Relaxed surfaces of CsZr3F13 (P63mc)

Miller indices refer to the conventional cell with roughly a = 7.8 Å, c = 19.8 Å. A slab's termination, or an adsorbate's site, needn't be the most stable one. Unless it was free, the lattice is the bulk crystal's, which may come from another functional.

A (0001) slab (4 Cs, 52 F and 12 Zr atoms), relaxed in r2SCAN with the first 28 atoms held:
68
Lattice="7.8064 0 0 -3.9032 6.7606 0 0 0 34.5204" pbc="T T F"
F 0 0 13.162
Zr 1.845 1.065 13.907
Zr 5.962 1.065 13.907
Zr 3.903 4.631 13.907
F 3.903 0.777 14.3
F 0 2.092 14.318
F 2.624 2.992 14.3
F 5.182 2.992 14.3
F -2.092 5.715 14.318
F 2.092 5.715 14.318
F 1.689 0.975 15.839
F 6.117 0.975 15.839
F 3.903 4.81 15.839
Cs 0 4.507 16.427
Cs 0 0 18.094
F 3.903 0.11 18.443
F 2.046 3.326 18.443
F 5.76 3.326 18.443
F 2.135 1.232 19.92
F 5.672 1.232 19.92
F 3.903 4.296 19.92
F 0 3.023 20.016
F -1.285 5.249 20.016
F 1.285 5.249 20.016
Zr 3.903 0.127 20.386
Zr 2.061 3.317 20.386
Zr 5.745 3.317 20.386
F 3.903 2.254 21.153
Cs 0 0 8.312
F -1.734 3.506 8.553
F 1.734 3.506 8.553
F 0 6.509 8.553
F 2.616 1.51 10.081
F 5.19 1.51 10.081
F 0 2.405 10.067
F 3.903 3.74 10.081
F -1.821 5.558 10.067
F 1.821 5.558 10.067
Zr -1.844 3.442 10.475
Zr 1.844 3.442 10.475
Zr 0 6.637 10.475
F 0 4.507 11.202
F 2.665 0.113 12.193
F 5.141 0.113 12.193
F 1.431 2.251 12.193
F 6.376 2.251 12.193
F 2.669 4.396 12.193
F 5.138 4.396 12.193
F -1.242 2.354 22.097
F 1.242 2.354 22.097
F -2.486 4.508 22.097
F 2.486 4.508 22.097
F -1.243 6.659 22.097
F 1.243 6.659 22.097
F 0 0 23.085
Zr 0 2.129 23.814
Zr -2.06 5.696 23.814
Zr 2.06 5.696 23.814
F 1.816 1.049 24.231
F 5.99 1.049 24.231
F -1.287 3.764 24.198
F 1.287 3.764 24.198
F 3.903 4.663 24.231
F 0 5.993 24.198
F 0 2.015 25.737
F -2.158 5.753 25.737
F 2.158 5.753 25.737
Cs 3.903 2.254 25.986

A (10-10) slab (8 Cs, 104 F and 24 Zr atoms), relaxed in r2SCAN with the first 54 atoms held:
136
Lattice="7.8064 0 0 0 19.8071 0 0 0 29.9012" pbc="T T F"
F 3.903 17.635 12.486
F 2.663 9.903 12.594
F 5.143 9.903 12.594
F 2.482 0 12.698
F 5.325 0 12.698
F 0 8.964 12.697
Cs 0 14.141 12.697
Zr 3.903 11.621 12.821
F 3.903 2.129 12.859
F 3.903 13.553 13
F 1.285 17.73 13.439
F 6.521 17.73 13.439
F 1.768 7.731 13.718
F 6.038 7.731 13.718
Zr 2.059 1.717 13.886
Zr 5.748 1.717 13.886
F 2.092 12.032 13.905
F 5.715 12.032 13.905
F 2.214 3.65 13.975
F 5.593 3.65 13.975
F 0 2.111 14.174
F 1.242 0 14.846
F 6.564 0 14.846
F 0 6.254 14.841
Zr 0 8.197 14.824
F 3.903 0.973 14.951
Cs 3.903 5.905 14.951
F 3.903 10.877 14.951
Cs 3.903 15.808 14.951
F 1.242 9.903 15.055
F 6.564 9.903 15.055
F 0 16.157 15.06
Zr 0 18.101 15.077
F 0 12.014 15.727
F 2.214 13.553 15.926
F 5.593 13.553 15.926
F 2.092 2.129 15.997
F 5.715 2.129 15.997
Zr 2.059 11.621 16.016
Zr 5.748 11.621 16.016
F 1.768 17.635 16.183
F 6.038 17.635 16.183
F 1.285 7.827 16.462
F 6.521 7.827 16.462
F 3.903 3.65 16.901
F 3.903 12.032 17.043
Zr 3.903 1.717 17.081
Cs 0 4.238 17.204
F 2.482 9.903 17.203
F 5.325 9.903 17.203
F 0 18.868 17.204
F 2.663 0 17.308
F 5.143 0 17.308
F 3.903 7.731 17.416
F 3.903 14.48 7.262
Cs 0 8.432 7.771
F 1.872 10.86 7.762
F 5.935 10.86 7.762
F 0 12.491 8.313
F 2.519 16.678 8.252
F 5.287 16.678 8.252
Zr 3.903 15.518 8.845
F 1.479 2.036 9.006
F 6.327 2.036 9.006
F 3.903 11.671 9.167
Zr 1.784 11.914 9.371
Zr 6.022 11.914 9.371
F 2.378 13.896 9.353
F 5.428 13.896 9.353
F 2.49 7.903 9.742
F 5.316 7.903 9.742
Zr 0 1.894 10.218
F 1.444 10.124 10.271
F 6.362 10.124 10.271
F 0 3.79 10.402
F 3.903 18.693 10.43
F 1.285 19.626 10.424
F 6.521 19.626 10.424
F 0 7.865 10.591
F 0 12.281 10.584
Cs 3.903 4.376 10.659
F 2.487 16.351 10.783
F 5.319 16.351 10.783
F 2.576 12.169 11.308
F 5.231 12.169 11.308
F 0 17.569 11.257
Zr 2.089 18.18 11.506
Zr 5.718 18.18 11.506
Zr 1.867 8.188 11.564
Zr 5.939 8.188 11.564
F 1.783 6.254 11.688
F 6.023 6.254 11.688
F 1.31 2.022 11.968
F 6.496 2.022 11.968
F 3.903 7.759 11.965
F 1.31 11.925 17.933
F 6.496 11.925 17.933
F 3.903 17.663 17.936
F 1.783 16.158 18.213
F 6.023 16.158 18.213
Zr 1.867 18.091 18.337
Zr 5.939 18.091 18.337
Zr 2.089 8.277 18.395
Zr 5.718 8.277 18.395
F 2.576 2.265 18.593
F 5.231 2.265 18.593
F 0 7.666 18.644
F 2.487 6.448 19.118
F 5.319 6.448 19.118
Cs 3.903 14.279 19.242
F 0 2.377 19.317
F 0 17.768 19.31
F 3.903 8.79 19.472
F 1.285 9.722 19.477
F 6.521 9.722 19.477
F 0 13.693 19.5
F 1.444 0.22 19.63
F 6.362 0.22 19.63
Zr 0 11.797 19.684
F 2.49 17.806 20.159
F 5.316 17.806 20.159
Zr 1.784 2.011 20.53
Zr 6.022 2.011 20.53
F 2.378 3.992 20.548
F 5.428 3.992 20.548
F 3.903 1.768 20.734
F 1.479 11.939 20.895
F 6.327 11.939 20.895
Zr 3.903 5.614 21.057
F 0 2.587 21.588
F 2.519 6.775 21.65
F 5.287 6.775 21.65
F 1.872 0.956 22.139
F 5.935 0.956 22.139
Cs 0 18.336 22.131
F 3.903 4.576 22.639

A (10-11) slab (8 Cs, 104 F and 24 Zr atoms), relaxed in r2SCAN with the first 55 atoms held:
136
Lattice="7.8064 0 0 3.9032 20.9291 0 0 0 30.0307" pbc="T T F"
Zr 1.842 6.646 12.419
Zr 5.964 6.646 12.419
Zr 3.903 17.09 12.479
Zr 5.962 20.715 12.457
Zr 9.651 20.715 12.457
F 3.903 6.2 12.578
F 5.145 18.779 12.811
F 10.467 18.779 12.811
F 7.806 0.065 12.857
F 2.214 1.585 13.167
F 5.593 1.585 13.167
F 2.624 10.404 13.225
F 5.182 10.404 13.225
F 7.806 19.666 13.225
F 5.672 16.291 13.375
F 9.941 16.291 13.375
F 7.806 7.028 13.674
F 2.663 7.95 13.879
F 5.143 7.95 13.879
F 1.768 5.531 14.242
F 6.038 5.531 14.242
Zr 3.903 9.502 14.649
F 5.995 20.422 14.588
F 9.618 20.422 14.588
F 3.903 17.128 14.74
Cs 3.903 3.404 14.818
F 7.806 3.77 14.827
F 5.76 14.217 14.879
F 9.853 14.217 14.879
F 7.806 15.803 15.101
F 6.567 17.984 15.141
F 9.046 17.984 15.141
Cs 7.806 11.927 15.346
Zr 7.806 5.615 15.439
F 3.903 11.273 15.443
Zr 5.745 16.059 15.499
Zr 9.868 16.059 15.499
Zr 7.806 19.683 15.481
F 2.092 9.541 15.807
F 5.715 9.541 15.807
F 3.903 0.64 15.936
F 6.564 7.155 16.209
F 9.049 7.155 16.209
F 3.903 15.302 16.274
Cs 7.806 1.099 16.412
F 3.903 8.11 16.424
F 1.285 4.735 16.869
F 6.521 4.735 16.869
F 6.521 15.084 17.208
F 9.092 15.084 17.208
F 5.325 17.289 17.177
F 10.288 17.289 17.177
F 6.528 19.526 17.159
F 9.085 19.526 17.159
F 7.806 8.936 17.527
F 3.903 7.594 7.693
F 1.466 1.604 7.9
F 6.34 1.604 7.9
F 6.052 16.747 7.982
F 9.561 16.747 7.982
F 7.806 19.01 8.293
F 5.239 20.02 8.577
F 10.374 20.02 8.577
F 3.903 17.95 8.894
Zr 7.806 1.02 8.992
Cs 3.903 14.262 9.043
Zr 6.013 18.257 9.177
Zr 9.6 18.257 9.177
F 2.251 9.365 9.348
F 5.556 9.365 9.348
Zr 3.903 8.266 9.455
F 7.806 2.731 9.836
F 2.514 11.836 9.925
F 5.292 11.836 9.925
F 7.806 17.296 9.963
Cs 3.903 3.192 10.073
F 7.806 10.747 10.167
F 2.663 6.92 10.414
F 5.143 6.92 10.414
F 1.313 0.61 10.729
F 6.493 0.61 10.729
F 5.249 17.147 10.812
F 10.364 17.147 10.812
F 6.469 19.403 10.836
F 9.144 19.403 10.836
F 3.903 9.769 11.138
Zr 6.042 10.683 11.32
Zr 9.571 10.683 11.32
F 7.806 6.483 11.381
F 3.903 0.509 11.62
F 6.31 8.605 11.723
F 9.303 8.605 11.723
F 1.928 4.817 11.786
F 5.879 4.817 11.786
Cs 7.806 14.863 11.871
F 3.903 15.235 11.885
F 6.278 12.45 12.13
F 9.335 12.45 12.13
F 7.806 10.475 12.534
F 3.903 4.424 17.622
Zr 2.065 8.501 17.657
Zr 5.741 8.501 17.657
F 2.01 2.662 18.053
F 5.796 2.662 18.053
F 7.806 13.004 18.145
F 3.903 19.453 18.057
F 2.156 10.364 18.19
F 5.65 10.364 18.19
F 2.432 6.506 18.345
F 5.374 6.506 18.345
Cs 3.903 12.793 18.29
F 3.903 8.594 18.73
Zr 2.12 4.466 18.825
Zr 5.686 4.466 18.825
Zr 5.726 18.473 18.813
Zr 9.887 18.473 18.813
Zr 7.806 14.769 18.938
F 7.806 5.364 18.993
F 7.806 18.847 19.203
F 6.51 16.704 19.37
F 9.103 16.704 19.37
F 6.548 8.263 19.635
F 9.065 8.263 19.635
F 3.903 17.606 19.562
F 3.903 4.482 19.962
F 6.335 14.196 20.038
F 9.278 14.196 20.038
F 5.503 19.758 20.241
F 10.11 19.758 20.241
F 1.442 3.431 20.345
F 6.364 3.431 20.345
Zr 7.806 6.977 20.65
F 1.647 5.891 20.767
F 6.159 5.891 20.767
Cs 7.806 1.164 21.255
F 7.806 7.659 22.406

A (10-12) slab (8 Cs, 104 F and 24 Zr atoms), relaxed in r2SCAN with the first 69 atoms held:
136
Lattice="7.8064 0 0 0 23.9822 0 0 0 30.9478" pbc="T T F"
F 3.903 12.143 12.661
Zr 0 16.576 13.066
F 2.214 6.832 13.202
F 5.593 6.832 13.202
F 3.903 4.946 13.266
F 3.903 1.051 13.531
F 1.285 11.684 13.503
F 6.521 11.684 13.503
Cs 3.903 9.244 13.667
Cs 0 21.236 13.667
F 2.135 23.439 13.679
F 5.672 23.439 13.679
F 3.903 21.586 13.774
F 1.24 1.885 13.975
F 6.567 1.885 13.975
F 1.279 4.424 13.999
F 6.528 4.424 13.999
F 0 9.471 13.955
F 0 18.274 14.007
F 2.482 13.817 14.062
F 5.325 13.817 14.062
F 1.279 15.977 14.641
F 6.528 15.977 14.641
Cs 3.903 18.588 14.589
Zr 3.903 23.201 14.855
Zr 0 3.176 15.131
Zr 0 11.067 15.065
F 3.903 15.485 15.394
F 1.768 10.058 15.715
F 6.038 10.058 15.715
F 1.242 12.606 15.835
F 6.564 12.606 15.835
F 2.661 0.497 16.008
F 5.145 0.497 16.008
Zr 2.059 14.566 16.011
Zr 5.748 14.566 16.011
F 2.618 21.971 15.999
F 5.188 21.971 15.999
F 1.812 2.904 16.258
F 5.995 2.904 16.258
F 0 4.67 16.369
Cs 3.903 5.327 16.45
F 0 1.36 16.471
F 3.903 13.351 16.471
F 0 14.729 16.47
F 1.857 7.658 16.611
F 5.95 7.658 16.611
F 1.857 19.587 16.701
F 5.95 19.587 16.701
F 0 21.355 16.733
F 3.903 9.128 17.248
F 2.214 16.112 17.174
F 5.593 16.112 17.174
F 0 10.501 17.254
Zr 1.842 9.268 17.7
Zr 5.964 9.268 17.7
Zr 1.845 1.374 17.77
Zr 5.962 1.374 17.77
F 3.903 1.862 17.754
F 3.903 20.716 17.838
Zr 1.842 21.188 17.804
Zr 5.964 21.188 17.804
F 1.421 23.268 17.782
F 6.385 23.268 17.782
F 2.663 11.218 17.868
F 5.143 11.218 17.868
F 2.092 13.716 17.986
F 5.715 13.716 17.986
F 0 8.331 18.245
F 0 3.096 7.84
Zr 0 3.265 9.712
F 1.66 4.329 9.919
F 6.146 4.329 9.919
F 1.256 1.772 10.358
F 6.551 1.772 10.358
F 2.199 11.923 10.633
F 5.607 11.923 10.633
F 1.401 6.575 10.916
F 6.405 6.575 10.916
F 3.903 5.473 11
Cs 0 9.039 10.966
F 3.903 1.183 11.153
F 2.076 23.356 11.181
F 5.73 23.356 11.181
F 3.903 14.122 11.476
F 0 12.849 11.695
F 0 4.366 11.762
F 2.437 3.106 12.086
F 5.369 3.106 12.086
Zr 2.118 5.19 12.117
Zr 5.688 5.19 12.117
Zr 2.092 13.113 12.133
Zr 5.714 13.113 12.133
F 1.285 14.94 12.091
F 6.521 14.94 12.091
F 1.47 17.42 12.129
F 6.337 17.42 12.129
F 0 0.574 12.238
Zr 2.069 0.994 12.189
Zr 5.737 0.994 12.189
Zr 3.903 12.76 18.66
F 0 1.17 18.832
F 1.743 3.025 18.786
F 6.063 3.025 18.786
Cs 3.903 17.792 18.949
F 0 21.393 18.995
F 2.598 8.017 19.165
F 5.209 8.017 19.165
F 1.962 19.804 19.224
F 5.845 19.804 19.224
Cs 0 5.399 19.449
F 3.903 5.767 19.388
F 1.333 10.092 19.599
F 6.474 10.092 19.599
F 3.903 14.492 19.561
F 2.6 0.734 19.721
F 5.207 0.734 19.721
Cs 0 14.634 19.837
F 2.608 22.159 19.797
F 5.199 22.159 19.797
F 2.552 12.282 20.236
F 5.254 12.282 20.236
Zr 3.903 23.415 20.527
Zr 3.903 7.183 20.724
F 0 11.912 21.074
Zr 1.8 10.732 21.527
Zr 6.007 10.732 21.527
F 2.45 6.259 21.58
F 5.356 6.259 21.58
F 2.584 8.86 21.616
F 5.223 8.86 21.616
F 3.903 10.956 21.831
F 0 9.691 22.009
F 3.903 23.435 22.411
F 1.665 11.58 23.215
F 6.142 11.58 23.215
